Relaxed structures: Sn3Bi on amorphous HfO2

The learned potential PET-MAD made the oxide and the electrode by melting and quenching. DFT then relaxed the atoms toward forces of 0.1 eV/Å.

A periodic stack of oxide and electrode (Bi11Hf42O84Sn31), relaxed in r2SCAN:
168
Lattice="10.5 0 0 0 10.5 0 0 0 27.3874" pbc="T T T"
O 9.997 0.566 0.118
O 7.16 1.172 0.096
O 6.475 5.249 0.132
O 4.373 3.874 0.225
Hf 3.23 2.144 0.263
O 1.785 6.221 0.299
O 8.566 3.777 0.719
Hf 6.577 3.177 0.781
Hf 5.699 0.1 0.918
Hf 5.993 7.188 1.035
O 1.711 8.745 1.006
O 4.496 8.915 0.978
O 10.004 5.82 1.171
O 7.142 9.12 1.181
O 4.105 6.483 1.257
O 9.756 8.597 1.367
O 2.417 0.77 1.56
Hf 0.134 3.909 1.602
O 4.985 1.932 1.664
Hf 0.446 10.332 1.733
O 2.276 3.339 1.786
O 7.662 6.511 2.024
Hf 0.763 7.173 2.037
Hf 3.8 4.75 2.237
O 5.802 4.467 2.336
O 0.12 1.964 2.353
O 7.321 2.512 2.739
O 9.026 10.456 2.823
Hf 8.206 8.498 2.858
O 1.167 5.263 3.031
O 5.744 10.46 2.951
Hf 4.113 9.077 3.114
O 5.744 7.862 3.199
O 2.497 7.749 3.301
Hf 2.22 1.798 3.397
Hf 7.432 4.849 3.503
O 9.326 3.956 3.6
O 9.859 7.515 3.684
O 1.157 10.403 3.717
Hf 9 1.722 3.753
Hf 5.613 1.889 3.838
O 3.812 3.116 3.839
O 3.965 5.634 3.991
O 3.71 0.479 4.146
O 7.529 6.403 4.731
O 1.049 2.649 4.753
O 6.212 3.921 4.819
O 7.814 8.921 4.806
O 7.266 1.274 4.944
Hf 0.594 4.541 4.861
Hf 2.886 6.985 5.185
O 4.147 8.664 5.162
O 9.654 0.842 5.478
Hf 4.394 4.263 5.611
Hf 6.101 7.716 5.584
Hf 0.712 9.934 5.638
Hf 9.277 7.303 5.719
O 1.127 7.901 5.685
O 2.295 5.098 5.763
O 4.707 2.021 5.956
O 9.895 5.488 6.074
Hf 4.133 0.153 6.179
O 4.774 6.294 6.194
Hf 7.949 10.372 6.25
O 5.987 9.749 6.494
O 2.196 0.216 6.592
O 9.607 9.131 6.64
O 7.544 7.498 7.013
Bi 6.203 3.67 8.418
Sn 2.987 4.152 8.611
Sn 3.265 8.639 8.75
Sn 7.78 7.989 9.088
Sn 8.683 0.376 9.263
Bi 9.347 3.597 9.483
Bi 10.358 6.618 9.5
Sn 1.016 10.178 9.84
Sn 6.109 5.98 10.308
Sn 4.652 2.301 10.466
Sn 1.609 2.618 10.623
Bi 3.141 6.372 10.638
Sn 4.831 9.899 10.709
Sn 7.528 10.439 11.87
Bi 8.076 4.631 12.132
Bi 10.213 7.241 12.519
Bi 0.232 10.296 12.735
Sn 6.284 2.392 12.904
Sn 7.18 7.776 13.093
Sn 3.305 9.845 13.194
Sn 1.644 3.757 13.563
Bi 4.339 5.06 14.509
Sn 3.997 1.784 14.721
Bi 8.223 1.496 15.231
Sn 7.909 4.648 15.283
Sn 3.307 7.801 15.288
Sn 5.877 9.594 15.344
Sn 0.305 5.797 15.354
Sn 0.765 1.795 15.555
Sn 0.671 9.252 15.592
Sn 8.364 7.955 15.854
Sn 3.818 4.753 17.499
Bi 4.799 1.681 17.629
Sn 9.458 4.838 18.021
Sn 6.625 5.683 17.969
Sn 1.369 3.191 18.096
Bi 8.001 2.048 18.195
Sn 3.325 7.841 18.273
Sn 6.23 8.747 18.258
Sn 9.018 9.657 18.338
Sn 2.159 0.248 18.546
Sn 0.368 7.417 18.541
O 6.966 5.007 20.404
O 2.727 1.044 20.634
O 10.459 6.843 20.568
O 7.62 8.113 21.025
Hf 8.372 6.35 21.054
Hf 1.382 2.457 21.229
O 5.592 10.324 21.312
O 1.892 4.362 21.447
O 10.07 2.129 21.735
O 4.609 3.056 21.855
Hf 4.215 0.993 22.017
Hf 6.203 4.302 22.108
Hf 1.095 6.173 22.126
Hf 7.001 9.399 22.4
O 9.68 5.64 22.543
O 9.014 10.165 22.493
O 3.136 6.364 22.61
O 7.279 5.91 22.761
O 7.683 3.302 22.926
O 3.07 9.917 22.949
O 2.366 2.225 23.049
Hf 8.848 1.579 23.232
O 1.065 7.972 23.226
Hf 3.136 4.179 23.281
O 6.927 0.794 23.408
O 5.393 8.327 23.569
O 5.045 4.793 23.794
Hf 3.271 8.039 23.753
O 1.284 4.971 23.865
O 8.153 8.281 23.906
Hf 10.081 9.136 23.942
O 4.543 1.256 24.14
Hf 8.697 4.834 24.053
O 0.53 0.476 24.352
O 9.63 3.041 24.565
Hf 2.74 0.523 24.673
Hf 6.646 7.643 25.05
O 8.606 0.782 25.315
Hf 6.274 1.097 25.336
O 7.236 5.597 25.251
O 3.154 4.118 25.391
O 2.549 6.844 25.352
O 3.044 9.244 25.533
O 9.82 5.586 25.668
Hf 10.417 1.773 25.948
Hf 5.171 4.785 25.866
Hf 1.385 5.218 25.864
O 9.922 8.817 25.851
O 6.586 9.614 25.933
O 6.3 3.074 25.955
O 1.944 1.556 26.21
O 5.034 6.987 26.268
O 4.546 0.903 26.701
O 7.73 7.556 26.861
Hf 8.518 9.649 26.934
O 0.602 3.545 27.023
Hf 3.055 7.762 27.148
Hf 8.489 5.713 27.244

A periodic stack of oxide and electrode (Bi11Hf42O84Sn31), relaxed in r2SCAN:
168
Lattice="10.5 0 0 0 10.5 0 0 0 27.4506" pbc="T T T"
O 8.789 7.89 0.06
O 6.697 9.453 0.133
O 4.903 4.163 0.156
O 3.992 9.73 0.156
Hf 0.481 0.503 0.363
O 8.856 1.057 0.507
O 7.311 5.749 0.628
Hf 3.852 5.925 0.683
Hf 7.322 3.8 0.807
O 2.384 7.449 0.797
Hf 0.207 7.491 0.872
Hf 6.964 7.733 1.136
O 4.921 1.67 1.169
Hf 3.217 3.018 1.231
O 4.971 7.467 1.528
O 9.245 3.533 1.677
O 1.259 3.581 1.778
O 1.831 9.989 1.791
Hf 3.522 8.983 2.03
O 0.162 1.029 2.329
O 3.623 4.861 2.33
O 10.256 6.088 2.354
O 10.117 8.615 2.4
Hf 8.723 1.483 2.525
O 6.985 2.934 2.611
O 7.052 0.384 2.917
O 7.64 8.192 2.905
O 3.455 2.449 3.126
Hf 5.373 1.635 3.193
O 4.347 10.337 3.154
Hf 0.084 4.209 3.389
Hf 0.729 9.883 3.545
O 6.574 5.636 3.654
O 2.595 8.515 3.814
Hf 9.27 7.194 3.873
O 9.258 0.089 4.231
O 9.101 2.707 4.242
O 1.572 5.506 4.198
Hf 3.212 4.215 4.306
O 9.133 5.248 4.504
Hf 7.143 9.586 4.55
O 5.394 3.249 4.584
O 1.369 3.126 4.652
Hf 7.412 4.048 4.661
O 5.418 8.595 4.849
O 1.893 0.32 4.939
O 0.272 8.073 4.856
O 3.931 6.048 5.05
O 5.636 0.672 5.117
Hf 5.884 6.625 5.144
Hf 3.802 9.907 5.225
Hf 2.102 7.141 5.304
O 7.84 7.731 5.349
Hf 8.919 1.342 5.894
Hf 1.897 1.942 6.2
O 7.332 2.561 6.202
O 3.471 3.35 6.176
O 6.641 5.144 6.249
Hf 5.202 2.257 6.434
O 3.184 8.452 6.405
O 7.869 10.197 6.376
O 3.663 0.89 6.661
O 0.05 1.604 6.833
Sn 8.048 8.433 7.757
Bi 1.438 6.182 8.223
Sn 6.552 5.492 8.483
Bi 0.462 9.022 8.515
Sn 4.275 7.524 8.601
Sn 9.369 4.274 8.822
Sn 5.712 10.169 8.946
Sn 2.038 2.844 9.222
Bi 5.189 2.894 9.482
Sn 8.252 2.104 10.424
Sn 3.406 10.149 10.847
Bi 0.596 1.14 11.345
Sn 1.716 4.647 11.436
Bi 10.171 8.523 11.39
Sn 7.234 9.673 11.421
Bi 5.902 6.715 11.55
Sn 9.29 5.363 11.631
Sn 2.78 7.378 11.788
Sn 6.505 3.774 12.372
Sn 3.459 3.474 13.534
Sn 3.802 0.287 13.806
Sn 6.898 0.044 14.294
Sn 9.752 4.188 14.351
Sn 1.193 1.762 14.647
Bi 5.756 7.626 14.586
Sn 2.326 8.248 14.63
Bi 9.901 9.534 14.926
Sn 1.861 5.235 15.303
Sn 8.535 6.739 15.34
Sn 7.289 3.025 15.403
Sn 5.067 4.896 15.596
Sn 4.861 10.462 16.723
Sn 2.102 1.004 17.397
Sn 3.061 8.262 17.524
Bi 9.691 0.126 17.898
Sn 6.929 1.621 18.035
Bi 9.21 3.656 18.111
Sn 1.604 4.871 18.172
Sn 0.187 7.591 18.166
Bi 7.923 6.403 18.298
Sn 4.622 5.817 18.37
Sn 3.979 2.817 18.672
O 0.62 7.723 20.299
O 0.766 0.649 20.834
O 3.63 2.288 20.804
O 2.814 5.825 21.154
Hf 0.842 5.979 21.414
O 8.361 8.716 21.418
Hf 0.058 9.358 21.369
O 0.797 3.73 21.581
O 7.133 1.494 21.723
Hf 1.8 2.007 21.753
O 5.657 4.125 21.87
Hf 4.582 5.933 21.86
O 9.33 5.416 21.976
Hf 5.213 1.982 22.127
O 5.357 10.412 22.43
Hf 7.512 10.176 22.497
O 4.496 7.879 22.61
O 0.028 7.684 22.722
O 1.716 9.462 22.691
O 6.633 6.277 22.934
Hf 8.594 7.139 22.982
O 9.549 10.145 23.098
O 3.324 1.326 23.183
O 1.296 5.492 23.341
Hf 3.664 9.677 23.263
Hf 7.134 4.249 23.387
Hf 10.371 3.979 23.505
O 0.95 2.184 23.646
O 4.077 5.685 23.806
O 5.89 2.692 23.921
O 7.122 8.679 23.894
O 8.647 2.848 24.056
O 8.785 5.4 24.298
Hf 0.367 9.096 24.431
Hf 5.402 7.176 24.523
O 9.27 7.769 24.944
Hf 2.337 5.529 25.047
O 4.419 8.964 24.994
O 3.242 3.603 25.064
O 1.683 7.53 25.064
O 2.109 10.231 25.129
Hf 2.232 1.829 25.22
O 6.414 4.9 25.183
O 7.052 0.419 25.441
O 0.732 4.225 25.355
Hf 5.125 3.378 25.657
O 9.579 10.353 25.688
O 4.292 1.449 25.794
Hf 8.585 1.796 25.856
Hf 7.912 9.13 25.856
O 6.795 7.317 26.041
Hf 8.45 6.018 26.201
O 3.956 6.721 26.156
O 0.127 2.051 26.39
Hf 2.832 8.601 26.368
O 8.714 3.904 26.682
O 6.703 2.418 26.821
O 0.83 9.1 27.048
Hf 5.511 0.541 27.054
O 10.296 5.909 27.101
O 2.316 4.805 27.278
O 2.197 1.727 27.43
Hf 0.3 3.958 27.417

A periodic stack of oxide and electrode (Bi11Hf42O84Sn31), relaxed in r2SCAN:
168
Lattice="10.5 0 0 0 10.5 0 0 0 27.7529" pbc="T T T"
Hf 6.059 1.406 0.003
Hf 3.586 8.788 0.019
Hf 8.813 4.29 0.127
Hf 8.718 9.143 0.252
O 2.327 10.472 0.419
Hf 6.121 6.509 0.569
O 10.23 7.87 0.663
O 4.86 10.376 0.795
O 2.82 2.665 0.898
O 2.551 5.238 0.883
O 7.561 0.357 1.002
O 0.095 4.804 1.154
O 7.191 8.263 1.309
O 7.803 5.617 1.446
O 2.144 7.718 1.361
O 0.415 1.947 1.462
O 4.652 7.893 1.53
O 8.394 3.051 1.626
O 5.262 2.222 1.739
O 5.093 5.522 2.004
O 9.698 9.91 2.011
Hf 3.285 0.793 2.091
Hf 1.551 3.64 2.053
Hf 9.047 1.333 2.373
Hf 6.306 9.766 2.419
Hf 3.457 6.626 2.63
Hf 0.519 8.419 2.59
O 1.899 10.021 2.905
Hf 5.08 3.744 2.975
O 3.102 4.413 3.28
O 7.311 0.87 3.362
Hf 8.354 5.449 3.412
O 9.532 7.135 3.394
O 4.547 10.278 3.364
O 2.362 2.003 3.575
O 1.775 6.946 3.83
O 9.602 4.055 4.041
O 6.508 4.729 3.954
O 4.507 7.361 4.24
O 6.739 9.116 4.278
O 9.759 1.258 4.353
O 0.156 9.155 4.552
Hf 1.385 0.236 4.735
O 4.84 2.79 4.742
O 7.746 6.501 5.142
Hf 4.801 9.273 5.248
Hf 7.678 0.35 5.275
Hf 2.876 3.257 5.409
Hf 9.244 7.886 5.363
Hf 9.954 2.946 5.635
Hf 5.716 6.086 5.576
O 2.914 9.849 5.606
O 1.148 4.433 5.657
O 3.663 5.249 5.678
Hf 1.877 6.253 5.698
O 1.249 1.953 5.909
O 7.864 2.284 5.963
O 5.827 0.452 6.079
O 8.587 9.456 6.306
O 0.123 7 6.445
Hf 5.828 2.639 6.516
O 5.509 7.829 6.6
O 6.107 4.564 6.773
O 3.849 2.776 7.094
Sn 9.108 4.249 8.407
Sn 2.976 6.76 8.585
Bi 9.858 0.855 8.663
Sn 0.011 6.727 8.789
Sn 5.678 8.085 8.882
Sn 3.655 3.543 9.292
Sn 8.583 8.743 9.406
Bi 1.831 9.439 9.458
Bi 4.663 0.531 9.675
Sn 7.247 2.221 9.683
Sn 6.442 5.171 9.71
Sn 0.707 3.176 10.076
Sn 2.82 6.204 11.438
Sn 0.02 5.539 12.176
Sn 5.256 8.127 12.208
Sn 8.886 8.356 12.324
Bi 3.55 1.747 12.466
Sn 8.034 2.533 12.526
Sn 1.258 8.981 12.452
Sn 0.356 1.573 12.596
Bi 7.343 5.672 12.76
Bi 7.098 10.348 13.498
Sn 1.63 3.942 13.949
Sn 5.505 3.222 14.03
Sn 3.649 9.647 14.043
Sn 4.149 5.914 14.117
Sn 10.351 8.14 15.369
Sn 9.663 5.166 15.662
Bi 0.185 0.715 15.975
Sn 7.326 0.366 16.457
Sn 4.36 2.519 16.696
Sn 1.617 3.624 16.879
Sn 4.49 9.98 16.896
Bi 4.737 6.73 17.031
Sn 7.985 3.21 17.138
Sn 1.719 7.015 17.345
Bi 8.092 7.122 17.442
Bi 1.754 10.104 18.282
Sn 9.096 9.868 18.44
Bi 5.598 4.231 18.611
Sn 10.282 2.654 18.96
Sn 10.291 5.688 18.991
O 0.428 7.009 20.994
O 3.129 8.822 21.142
Hf 1.159 8.863 21.287
O 4.777 0.625 21.415
O 3.137 3.29 21.36
O 9.556 2.795 21.591
O 1.179 0.516 21.673
O 6.432 8.18 21.718
O 9.705 9.42 21.799
O 7.862 0.611 21.911
O 6.723 3.395 21.906
Hf 2.956 1.468 21.965
O 8.47 5.681 22.037
O 4.721 5.656 22.345
Hf 4.679 9.189 22.284
Hf 9.824 1.005 22.413
Hf 6.534 6.296 22.529
Hf 6.209 1.608 22.556
Hf 0.061 6.396 22.835
Hf 8.417 3.79 22.883
Hf 8.048 9.161 22.924
Hf 3.459 4.31 23.037
O 1.347 8.087 23.218
O 1.601 5.092 23.375
O 4.438 2.248 23.478
O 3.215 10.443 23.459
O 6.15 10.144 23.603
O 2.03 2.485 23.711
O 9.341 7.625 23.835
O 4.28 8.2 24.029
O 9.777 2.343 24.056
O 6.89 7.637 24.13
O 9.687 4.965 24.232
O 7.005 5.132 24.205
O 8.926 10.485 24.177
O 7.178 2.485 24.314
Hf 2.468 8.878 24.727
Hf 0.748 3.677 24.863
O 4.122 4.361 25.018
Hf 3.344 1.319 25.068
Hf 8.393 6.51 25.308
Hf 5.944 8.993 25.425
O 1.62 0.11 25.522
Hf 8.555 1.448 25.576
Hf 6.065 4.005 25.668
O 4.08 9.944 25.946
O 6.839 0.224 26.208
O 2.06 2.493 26.207
O 1.664 4.995 26.212
O 4.715 2.269 26.416
O 7.898 8.196 26.381
O 9.979 2.88 26.525
O 2.209 7.821 26.466
O 7.312 5.384 26.701
O 9.769 5.951 26.693
O 5.196 7.745 26.847
O 7.36 2.802 26.908
O 9.648 0.249 26.971
Hf 3.279 4.044 27.054
Hf 0.917 1.153 27.312
O 5.088 4.816 27.341
Hf 1.019 6.39 27.649
